Relaxed surfaces of In2O3 (Pnma)

Miller indices refer to the conventional cell with roughly a = 5.8 Å, b = 3.2 Å, c = 12.7 Å. A slab's termination, or an adsorbate's site, needn't be the most stable one. Unless it was free, the lattice is the bulk crystal's, which may come from another functional.

A (001) slab (8 In and 12 O atoms), relaxed in r2SCAN+rVV10 with the first 8 atoms held:
20
Lattice="3.1436 0 0 0 5.6964 0 0 0 25.9709" pbc="T T F"
In 0.786 3.962 10.539
O 0.786 0.106 11.753
O 2.358 3.547 12.129
In 2.358 1.363 12.307
In 0.786 4.333 13.664
O 0.786 2.149 13.842
O 2.358 5.59 14.218
In 2.358 1.735 15.432
O 2.358 0.684 7.225
O 0.786 3.139 7.18
In 2.358 4.366 7.405
In 0.786 1.4 8.492
O 2.358 4.85 9.443
O 2.358 2.133 9.829
O 0.786 3.563 16.142
O 0.786 0.846 16.528
In 2.358 4.296 17.479
In 0.786 1.33 18.566
O 0.786 5.012 18.746
O 2.358 2.558 18.791

A (110) slab (32 In and 48 O atoms), relaxed in r2SCAN+rVV10 with the first 30 atoms held:
80
Lattice="6.5062 0 0 0 12.9884 0 0 0 25.4518" pbc="T T F"
In 0.921 12.31 10.691
In 4.392 10.542 10.812
O 4.66 2.896 10.96
O 1.502 7.351 11.012
O 5.274 7.726 11.298
O 2.207 1.232 11.401
O 5.979 0.857 11.687
O 2.821 9.39 11.74
In 3.089 4.048 11.888
In 0.054 5.815 12.008
In 3.414 7.173 12.067
In 0.38 8.941 12.188
O 0.648 3.598 12.336
O 3.996 12.132 12.388
O 1.262 11.756 12.675
O 4.7 5.262 12.777
O 1.966 5.637 13.064
O 5.314 10.093 13.116
In 5.582 2.446 13.264
In 2.548 0.679 13.384
In 5.908 12.31 13.444
In 2.873 10.542 13.564
O 3.141 2.896 13.712
O 6.489 7.351 13.764
O 3.755 7.726 14.051
O 0.688 1.232 14.153
O 4.46 0.857 14.44
O 1.302 9.39 14.492
In 1.57 4.048 14.64
In 5.041 5.815 14.761
O 1.377 0.652 6.935
O 4.803 11.969 6.873
In 5.845 0.686 7.634
In 2.127 2.392 7.725
In 2.878 12.228 7.718
O 1.456 10.772 7.814
O 2.907 4.176 8.105
In 5.878 10.564 8.053
O 5.846 5.91 8.213
O 0.008 8.601 8.201
O 3.835 1.264 8.319
O 2.86 7.345 8.396
O 0.108 2.457 8.572
In 1.65 5.811 9.031
In 4.909 7.584 9.041
In 1.882 9.064 9.049
O 4.051 9.673 8.959
In 4.858 4.37 9.166
O 5.808 12.507 9.374
O 2.896 12.066 9.852
O 0.372 4.655 10.172
O 3.418 5.455 10.39
In 4.118 0.748 10.522
O 0.064 10.285 10.529
In 0.464 2.503 10.645
In 5.498 8.997 14.806
O 5.898 3.791 14.923
In 1.844 7.242 14.93
O 2.544 11.949 15.062
O 5.59 11.149 15.28
O 3.066 5.572 15.6
O 0.154 6.012 16.077
In 1.104 10.864 16.286
In 1.053 1.09 16.411
In 4.08 2.569 16.403
In 4.312 12.305 16.421
O 1.911 3.179 16.493
O 5.854 8.951 16.88
O 3.102 0.851 17.056
O 2.127 7.759 17.133
O 0.116 12.404 17.239
O 5.954 2.107 17.251
O 3.055 10.67 17.347
In 0.084 4.07 17.399
O 4.506 4.278 17.638
In 3.084 5.734 17.734
In 3.835 8.886 17.726
In 0.117 7.18 17.817
O 4.585 7.146 18.517
O 1.159 5.475 18.579

A (013) slab (40 In and 60 O atoms), relaxed in r2SCAN+rVV10 with the first 32 atoms held:
100
Lattice="5.6964 0 0 0 16.0512 0 0 0 26.7938" pbc="T T F"
In 1.113 3.365 11.655
In 1.735 11.39 11.655
In 4.211 1.011 11.888
In 4.333 9.037 11.888
O 0.699 1.155 11.992
O 2.149 9.181 11.992
O 3.547 6.871 12.258
O 4.998 14.896 12.258
In 1.363 7.015 12.362
In 1.485 15.04 12.362
In 3.962 4.661 12.595
In 4.583 12.686 12.595
O 4.889 2.805 13.19
O 3.655 10.831 13.19
O 0.106 5.643 13.309
O 2.742 13.669 13.309
O 2.954 0.535 13.485
O 5.59 8.561 13.485
O 2.041 3.374 13.603
O 0.807 11.399 13.603
In 1.113 1.518 14.198
In 1.735 9.543 14.198
In 4.333 7.19 14.432
In 4.211 15.215 14.432
O 2.149 7.334 14.536
O 0.699 15.359 14.536
O 3.547 5.024 14.801
O 4.998 13.049 14.801
In 1.363 5.168 14.906
In 1.485 13.193 14.906
In 3.962 2.814 15.139
In 4.583 10.839 15.139
O 0.309 1.05 6.33
O 2.54 9.075 6.33
In 1.175 2.587 7.325
In 1.673 10.613 7.325
O 5.369 4.014 7.625
O 3.175 12.04 7.625
In 4.763 0.266 7.674
In 3.781 8.291 7.674
O 2.975 1.464 8.036
O 5.57 9.49 8.036
O 2.332 4.122 8.246
O 0.516 12.147 8.246
O 4.818 6.681 8.376
O 3.727 14.706 8.376
In 0.809 5.464 8.623
In 2.039 13.489 8.623
In 4.037 3.164 9.024
In 4.508 11.19 9.024
O 2.154 7.049 9.057
O 0.695 15.075 9.057
O 5.657 1.678 9.214
O 2.888 9.703 9.214
In 1.805 0.749 9.687
In 1.044 8.774 9.687
In 3.817 6.271 10.157
In 4.727 14.297 10.157
O 5.09 4.457 10.579
O 3.454 12.482 10.579
O 2.933 2.336 10.745
O 5.612 10.361 10.745
O 5.593 7.514 10.863
O 2.951 15.54 10.863
O 2.239 5.069 11.245
O 0.609 13.095 11.245
O 5.087 1.11 15.549
O 3.457 9.135 15.549
O 0.103 6.69 15.931
O 2.745 14.716 15.931
O 0.085 3.843 16.048
O 2.764 11.869 16.048
O 2.242 1.722 16.215
O 0.606 9.747 16.215
In 1.879 7.933 16.637
In 0.969 15.958 16.637
In 4.653 5.43 17.107
In 3.892 13.455 17.107
O 2.809 4.501 17.58
O 0.039 12.526 17.58
O 3.543 7.155 17.737
O 5.002 15.18 17.737
In 1.189 3.014 17.769
In 1.659 11.04 17.769
In 3.657 0.715 18.171
In 4.887 8.741 18.171
O 0.879 7.524 18.417
O 1.97 15.549 18.417
O 5.181 2.057 18.548
O 3.364 10.083 18.548
O 0.127 4.715 18.758
O 2.721 12.74 18.758
In 1.915 5.913 19.12
In 0.933 13.938 19.12
O 2.521 2.164 19.169
O 0.327 10.19 19.169
In 4.024 3.592 19.469
In 4.521 11.617 19.469
O 3.157 5.129 20.464
O 5.388 13.154 20.464

A (010) slab (32 In and 48 O atoms), relaxed in r2SCAN+rVV10 with the first 40 atoms held:
80
Lattice="5.6964 0 0 0 12.9884 0 0 0 25.3427" pbc="T T F"
O 2.954 1.232 10.314
In 1.113 2.446 10.314
In 3.962 4.048 10.314
O 0.106 5.262 10.314
In 4.333 7.173 10.314
O 2.149 7.351 10.314
O 3.655 9.39 10.314
O 0.807 10.093 10.314
O 4.998 12.132 10.314
In 1.485 12.31 10.314
In 4.211 0.679 11.885
O 0.699 0.857 11.885
O 4.889 2.896 11.885
O 2.041 3.598 11.885
O 3.547 5.637 11.885
In 1.363 5.815 11.885
O 5.59 7.726 11.885
In 1.735 8.941 11.885
In 4.583 10.542 11.885
O 2.742 11.756 11.885
O 2.954 1.232 13.457
In 1.113 2.446 13.457
In 3.962 4.048 13.457
O 0.106 5.262 13.457
In 4.333 7.173 13.457
O 2.149 7.351 13.457
O 3.655 9.39 13.457
O 0.807 10.093 13.457
O 4.998 12.132 13.457
In 1.485 12.31 13.457
In 4.211 0.679 15.029
O 0.699 0.857 15.029
O 4.889 2.896 15.029
O 2.041 3.598 15.029
O 3.547 5.637 15.029
In 1.363 5.815 15.029
O 5.59 7.726 15.029
In 1.735 8.941 15.029
In 4.583 10.542 15.029
O 2.742 11.756 15.029
O 4.065 2.367 6.574
O 1.217 4.127 6.574
O 1.815 0.868 6.846
O 4.663 5.626 6.846
In 0.37 2.29 6.929
In 3.219 4.204 6.929
In 3.98 7.583 7.09
In 1.132 11.9 7.09
O 3.206 9.429 7.446
O 0.358 10.054 7.446
O 2.112 6.863 7.513
O 4.96 12.62 7.513
In 3.575 0.956 8.225
In 0.727 5.538 8.225
O 5.413 7.5 8.608
O 2.565 11.982 8.608
In 1.545 8.767 8.704
In 4.393 10.716 8.704
O 5.302 2.554 8.959
O 2.454 3.94 8.959
O 3.242 9.048 16.384
O 0.394 10.434 16.384
In 1.303 2.272 16.638
In 4.151 4.222 16.638
O 3.132 1.006 16.735
O 0.284 5.488 16.735
In 4.969 7.45 17.117
In 2.121 12.032 17.117
O 0.737 0.369 17.83
O 3.585 6.126 17.83
O 5.339 2.935 17.896
O 2.49 3.56 17.896
In 4.564 1.088 18.253
In 1.716 5.406 18.253
In 2.478 8.784 18.414
In 5.326 10.699 18.414
O 1.034 7.362 18.497
O 3.882 12.121 18.497
O 4.48 8.861 18.769
O 1.631 10.621 18.769
